Relaxed structures from a DFT study of these cases:
- (2,4-dimethylpentadienyl)(ethylcyclopentadienyl)ruthenium adsorbed on amorphous HfO2 with 6.7 OH per nm²
- the reaction O-H* + Ru(EtCp)(dmpd) → O-Ru(EtCp)* + Hdmpd (Ru(EtCp)(dmpd) = (2,4-dimethylpentadienyl)(ethylcyclopentadienyl)ruthenium) on amorphous HfO2 with 6.7 OH per nm²
- the reaction O-H* + Ru(EtCp)(dmpd) → O-Ru(dmpd)* + EtCpH (Ru(EtCp)(dmpd) = (2,4-dimethylpentadienyl)(ethylcyclopentadienyl)ruthenium) on amorphous HfO2 with 6.7 OH per nm²

They can include metastable forms and reference structures, such as a clean host or a free molecule. Learned potentials proposed many of the starting structures, and made any amorphous part.

A slab (C7H22Hf28O63Ru), relaxed in r2SCAN+rVV10 with the first 49 atoms held:
121
Lattice="11.0452 0 0 -0.3012 10.8186 0 0 0 35" pbc="T T F"
H 3.936 6.808 6
O 4.146 7.474 6.655
H 0.503 1.544 7.021
H 2.618 3.776 7.006
O 1.034 0.885 7.479
O 1.971 3.436 7.627
H 6.892 8.544 7.691
O 1.544 9.102 7.87
O 9.528 8.735 8.066
Hf 3.057 7.979 8.209
H 4.377 10.627 8.22
O 2.018 6.307 8.3
O 4.565 9.685 8.312
O 6.901 8.256 8.61
Hf -0.088 9.996 8.558
O 10.165 4.413 8.75
Hf 2.333 1.742 8.914
O 4.261 1.958 8.916
Hf 1.026 4.792 8.981
H 6.879 6.044 8.958
O 9.872 0.572 9.287
O 6.962 5.309 9.578
O 7.57 2.533 9.751
Hf 8.725 8.243 9.782
O 1.72 0.124 9.932
Hf 5.617 9.168 10.042
O 1.548 3.061 10.13
Hf 8.717 4.309 10.109
O 3.958 7.954 10.117
Hf 5.618 2.347 10.356
O 9.403 6.454 10.39
O 10.53 9.066 10.431
O 5.564 0.263 10.567
Hf 8.797 1.012 10.78
O 7.66 9.826 10.836
O 0.983 5.385 10.872
O 5.046 4.194 10.951
O 6.887 7.56 10.973
O 9.74 2.813 11.216
Hf 6.206 5.764 11.69
O 1.466 8.172 11.661
Hf 0.732 10.249 11.7
Hf -0.152 6.857 11.828
Hf 0.517 3.438 11.92
O 7.726 4.499 11.956
O 4.279 2.08 12.061
O 6.846 1.814 12.203
Hf 3.387 7.977 12.179
O 5.192 9.052 12.168
O 9.955 0.158 12.267
O 0.979 1.477 12.34
O 4.177 6.116 12.334
O 2.795 10.177 12.548
Hf 5.15 0.302 12.645
O 10.301 5.042 12.604
Hf 7.399 8.708 12.732
Hf 4.027 3.993 12.783
O 9.42 8.09 12.793
O 2.082 3.882 13.147
O 6.76 6.891 13.462
O 6.698 10.459 13.478
Hf 7.482 3.132 13.606
O 5.786 4.276 13.601
O 0.461 9.903 13.735
O 0.399 6.872 13.932
Hf 10.791 1.06 13.991
O -0.074 3.159 14.232
O 3.025 8.109 14.247
O 8.87 1.738 14.259
O 4.431 0.162 14.529
Hf 10.226 5.161 14.59
O 8.28 4.711 14.806
Hf 10.175 8.601 14.759
O 7.966 8.775 14.822
Hf 2.271 10.101 14.762
H 5.774 4.955 14.863
O 3.197 5.189 14.995
Hf 7.916 0.139 15.128
O 1.569 1.224 15.069
O 6.574 1.87 15.072
Hf 1.852 3.316 15.14
O 3.896 2.858 15.203
Hf 7.413 6.731 15.359
Hf 1.946 6.798 15.378
O 9.636 10.527 15.398
O 9.453 6.85 15.644
O 0.749 5.056 15.834
O 5.841 5.399 15.793
O 1.007 8.606 15.879
Hf 4.964 1.357 16.128
H 8.781 2.843 16.729
Hf 4.209 4.563 16.726
O 3.126 10.708 16.714
O 6.251 10.685 16.682
O 6.473 7.784 16.832
H 6.155 9.732 16.903
H 5.606 7.425 17.047
O 2.353 3.56 17.221
O 3.09 6.441 17.167
O 5.085 2.832 17.508
H 2.519 10.788 17.455
H 1.669 4.125 17.599
C 8.591 3.065 17.772
H 9.004 5.283 17.869
H 3.007 6.844 18.034
C 8.688 4.377 18.371
Ru 6.712 3.659 18.486
O 5.189 5.126 18.522
H 7.971 1.095 18.648
C 8.166 2.15 18.779
H 5.51 5.998 18.762
C 8.317 4.266 19.743
C 7.947 2.896 19.993
H 8.273 5.077 20.454
H 6.898 1.41 21.062
C 7.463 2.319 21.283
H 5.749 3.618 21.527
H 8.335 2.003 21.87
C 6.609 3.276 22.107
H 7.178 4.155 22.414
H 6.243 2.787 23.011

A slab (C7H24Hf28O63Ru), relaxed in r2SCAN+rVV10 with the first 49 atoms held:
123
Lattice="11.0452 0 0 -0.3012 10.8186 0 0 0 35" pbc="T T F"
H 3.936 6.808 6
O 4.146 7.474 6.655
H 0.503 1.544 7.021
H 2.618 3.776 7.006
O 1.034 0.885 7.479
O 1.971 3.436 7.627
H 6.892 8.544 7.691
O 1.544 9.102 7.87
O 9.528 8.735 8.066
Hf 3.057 7.979 8.209
H 4.377 10.627 8.22
O 2.018 6.307 8.3
O 4.565 9.685 8.312
O 6.901 8.256 8.61
Hf -0.088 9.996 8.558
O 10.165 4.413 8.75
Hf 2.333 1.742 8.914
O 4.261 1.958 8.916
Hf 1.026 4.792 8.981
H 6.879 6.044 8.958
O 9.872 0.572 9.287
O 6.962 5.309 9.578
O 7.57 2.533 9.751
Hf 8.725 8.243 9.782
O 1.72 0.124 9.932
Hf 5.617 9.168 10.042
O 1.548 3.061 10.13
Hf 8.717 4.309 10.109
O 3.958 7.954 10.117
Hf 5.618 2.347 10.356
O 9.403 6.454 10.39
O 10.53 9.066 10.431
O 5.564 0.263 10.567
Hf 8.797 1.012 10.78
O 7.66 9.826 10.836
O 0.983 5.385 10.872
O 5.046 4.194 10.951
O 6.887 7.56 10.973
O 9.74 2.813 11.216
Hf 6.206 5.764 11.69
O 1.466 8.172 11.661
Hf 0.732 10.249 11.7
Hf -0.152 6.857 11.828
Hf 0.517 3.438 11.92
O 7.726 4.499 11.956
O 4.279 2.08 12.061
O 6.846 1.814 12.203
Hf 3.387 7.977 12.179
O 5.192 9.052 12.168
O 9.973 0.155 12.251
O 0.988 1.48 12.342
O 4.173 6.114 12.333
Hf 5.148 0.3 12.646
O 10.297 5.04 12.598
O 2.801 10.179 12.553
Hf 7.387 8.698 12.742
Hf 4.029 3.994 12.781
O 9.416 8.092 12.798
O 2.083 3.883 13.15
O 6.749 6.887 13.465
O 6.693 10.457 13.486
Hf 7.486 3.128 13.601
O 5.785 4.267 13.607
O 0.466 9.906 13.734
O 0.404 6.868 13.918
Hf 10.79 1.057 13.981
O 8.865 1.72 14.221
O -0.076 3.152 14.225
O 3.029 8.116 14.249
O 4.433 0.185 14.535
Hf 10.233 5.155 14.583
O 8.29 4.699 14.819
Hf 10.172 8.601 14.755
O 7.947 8.763 14.837
Hf 2.275 10.11 14.763
H 5.801 4.927 14.879
O 3.199 5.195 14.994
Hf 7.913 0.142 15.133
O 1.565 1.225 15.078
O 6.586 1.879 15.091
Hf 1.852 3.314 15.139
O 3.895 2.867 15.211
Hf 7.442 6.709 15.374
Hf 1.936 6.808 15.366
O 9.631 10.521 15.384
O 9.481 6.842 15.627
O 0.752 5.043 15.825
O 5.865 5.375 15.809
O 1.006 8.614 15.872
Hf 4.959 1.387 16.134
H 8.888 2.863 16.703
Hf 4.205 4.608 16.718
O 3.128 10.728 16.721
O 6.229 10.688 16.684
O 6.703 7.654 16.987
H 6.123 9.758 16.958
O 2.366 3.569 17.226
O 2.987 6.427 17.175
H 8.749 1.206 17.371
O 5.144 2.88 17.513
H 2.515 10.812 17.456
C 9.065 2.231 17.578
H 1.695 4.158 17.591
H 6.177 7.102 17.581
H 10.145 2.183 17.757
H 3.151 7.03 17.902
H 9.227 4.652 18.483
O 5.11 5.334 18.489
C 8.35 2.726 18.809
Ru 6.507 3.764 18.787
H 7.087 1.026 18.923
H 8.363 6.724 19.033
C 8.574 4.1 19.158
H 4.747 5.688 19.303
C 7.353 1.94 19.449
C 7.801 4.892 20.05
C 7.951 6.386 19.985
H 6.985 6.877 20.125
H 7.273 1.859 20.525
C 6.743 4.28 20.793
H 8.606 6.733 20.79
H 6.019 4.98 21.212
H 6.909 3.426 21.439

A slab (C7H24Hf28O63Ru), relaxed in r2SCAN+rVV10 with the first 49 atoms held:
123
Lattice="11.0452 0 0 -0.3012 10.8186 0 0 0 35" pbc="T T F"
H 3.936 6.808 6
O 4.146 7.474 6.655
H 0.503 1.544 7.021
H 2.618 3.776 7.006
O 1.034 0.885 7.479
O 1.971 3.436 7.627
H 6.892 8.544 7.691
O 1.544 9.102 7.87
O 9.528 8.735 8.066
Hf 3.057 7.979 8.209
H 4.377 10.627 8.22
O 2.018 6.307 8.3
O 4.565 9.685 8.312
O 6.901 8.256 8.61
Hf -0.088 9.996 8.558
O 10.165 4.413 8.75
Hf 2.333 1.742 8.914
O 4.261 1.958 8.916
Hf 1.026 4.792 8.981
H 6.879 6.044 8.958
O 9.872 0.572 9.287
O 6.962 5.309 9.578
O 7.57 2.533 9.751
Hf 8.725 8.243 9.782
O 1.72 0.124 9.932
Hf 5.617 9.168 10.042
O 1.548 3.061 10.13
Hf 8.717 4.309 10.109
O 3.958 7.954 10.117
Hf 5.618 2.347 10.356
O 9.403 6.454 10.39
O 10.53 9.066 10.431
O 5.564 0.263 10.567
Hf 8.797 1.012 10.78
O 7.66 9.826 10.836
O 0.983 5.385 10.872
O 5.046 4.194 10.951
O 6.887 7.56 10.973
O 9.74 2.813 11.216
Hf 6.206 5.764 11.69
O 1.466 8.172 11.661
Hf 0.732 10.249 11.7
Hf -0.152 6.857 11.828
Hf 0.517 3.438 11.92
O 7.726 4.499 11.956
O 4.279 2.08 12.061
O 6.846 1.814 12.203
Hf 3.387 7.977 12.179
O 5.192 9.052 12.168
O 9.977 0.16 12.25
O 0.993 1.484 12.345
O 4.175 6.12 12.335
Hf 5.145 0.298 12.642
O 10.294 5.043 12.598
O 2.799 10.184 12.552
Hf 7.386 8.691 12.748
Hf 4.027 3.985 12.79
O 9.414 8.099 12.811
O 2.074 3.917 13.144
O 6.767 6.88 13.457
O 6.699 10.457 13.488
Hf 7.489 3.137 13.589
O 5.798 4.286 13.576
O 0.464 9.912 13.735
O 0.411 6.869 13.92
Hf 10.792 1.061 13.983
O 8.865 1.726 14.223
O -0.073 3.157 14.222
O 3.025 8.127 14.254
O 4.444 0.169 14.535
Hf 10.251 5.157 14.583
O 8.299 4.712 14.822
H 5.746 5.007 14.802
Hf 10.177 8.607 14.76
Hf 2.275 10.114 14.764
O 7.919 8.746 14.876
O 3.198 5.228 14.998
Hf 7.9 0.159 15.132
O 1.564 1.233 15.078
O 6.587 1.9 15.086
O 3.9 2.879 15.094
Hf 1.862 3.326 15.129
Hf 7.473 6.669 15.37
Hf 1.939 6.814 15.382
O 9.615 10.52 15.38
O 9.504 6.843 15.634
O 5.824 5.448 15.729
O 0.759 5.043 15.832
O 0.997 8.631 15.872
Hf 4.927 1.444 16.095
Hf 4.222 4.674 16.738
O 6.191 10.734 16.682
O 3.131 10.761 16.715
H 8.91 2.846 16.778
H 5.936 9.84 16.946
O 2.403 3.557 17.197
O 2.974 6.438 17.197
O 6.86 7.367 17.188
H 8.752 1.177 17.408
H 2.825 0.037 17.454
O 5.097 2.918 17.492
C 9.061 2.197 17.646
H 1.725 4.125 17.582
H 7.458 7.93 17.686
H 10.135 2.146 17.854
H 3.125 6.943 17.998
H 5.804 6.213 18.142
O 5.242 5.439 18.369
H 9.259 4.586 18.66
Ru 6.501 3.744 18.761
H 7.013 0.989 18.91
C 8.306 2.672 18.862
C 8.549 4.029 19.27
H 8.565 6.635 19.338
C 7.278 1.891 19.456
C 7.739 4.806 20.139
H 6.988 6.816 20.134
C 7.946 6.294 20.169
H 7.166 1.8 20.529
C 6.605 4.207 20.779
H 5.852 4.918 21.117
H 8.438 6.58 21.103
H 6.697 3.345 21.428
